Relaxed point defects in LiHfPd (P4/nmm)

Each is one defect in a periodic cell, named by the atoms that it adds and removes. Nearby atoms may have rearranged, and its site needn't be the most stable one. Unless it was free, the lattice is the bulk crystal's, which may come from another functional.

One interstitial H atom (HHf4Li4Pd4), relaxed in r2SCAN with the lattice free:
13
Lattice="3.4378 -3.4378 0 -6.8752 0.0003 0 17.1879 -0.0008 -8.7441" pbc="T T T"
Li 19.703 -2.646 -8.722
Li 14.546 -0.927 -8.742
Pd 11.098 -2.645 -6.678
Pd 14.557 -2.647 -6.678
Hf 5.953 -0.972 -5.411
Hf 9.389 -0.882 -5.411
H 9.39 -2.646 -4.374
Hf 4.278 -2.646 -3.338
Hf 7.626 -2.645 -3.338
Pd -0.924 -0.916 -2.07
Pd 2.516 -0.938 -2.07
Li -0.923 -2.645 -0.026
Li 0.796 -0.927 -0.006
